Relaxed crystal structures

CoTe2 (Pnnm), relaxed in PBE:
{"group": "Pnnm", "cell": {"a": 5.346, "b": 6.294, "c": 3.924}, "sites": [["Co", "2a", 0, 0, 0], ["Te", "4g", 0.2285, 0.3616, 0]]}

Fe2C (Pnnm), relaxed in PBE:
{"group": "Pnnm", "cell": {"a": 4.707, "b": 4.269, "c": 2.816}, "sites": [["C", "2a", 0, 0, 0], ["Fe", "4g", 0.344, 0.2503, 0]]}

Fe2N (Pnnm), relaxed in PBE:
{"group": "Pnnm", "cell": {"a": 4.617, "b": 4.386, "c": 2.794}, "sites": [["N", "2a", 0, 0, 0], ["Fe", "4g", 0.3359, 0.2445, 0]]}

Co2C (Pnnm), relaxed in PBE:
{"group": "Pnnm", "cell": {"a": 4.363, "b": 4.361, "c": 2.87}, "sites": [["C", "2a", 0, 0, 0], ["Co", "4g", 0.35, 0.2585, 0]]}

Co2C (Pnnm), relaxed in PBE:
{"group": "Pnnm", "cell": {"a": 4.54, "b": 4.258, "c": 2.914}, "sites": [["C", "2a", 0, 0, 0], ["Co", "4g", 0.3392, 0.2651, 0]]}

Co2H (Pnnm), relaxed in PBE:
{"group": "Pnnm", "cell": {"a": 4.468, "b": 4.113, "c": 2.577}, "sites": [["H", "2a", 0, 0, 0], ["Co", "4g", 0.3345, 0.2486, 0]]}

Fe2H (Pnnm), relaxed in PBE:
{"group": "Pnnm", "cell": {"a": 4.497, "b": 4.093, "c": 2.612}, "sites": [["H", "2a", 0, 0, 0], ["Fe", "4g", 0.3374, 0.2463, 0]]}

MnSb2 (Pnnm), relaxed in PBE:
{"group": "Pnnm", "cell": {"a": 5.983, "b": 6.778, "c": 3.284}, "sites": [["Mn", "2a", 0, 0, 0], ["Sb", "4g", 0.1871, 0.3584, 0]]}

Fe2B (Pnnm), relaxed in PBE:
{"group": "Pnnm", "cell": {"a": 4.822, "b": 4.381, "c": 2.85}, "sites": [["B", "2a", 0, 0, 0], ["Fe", "4g", 0.3558, 0.2322, 0]]}
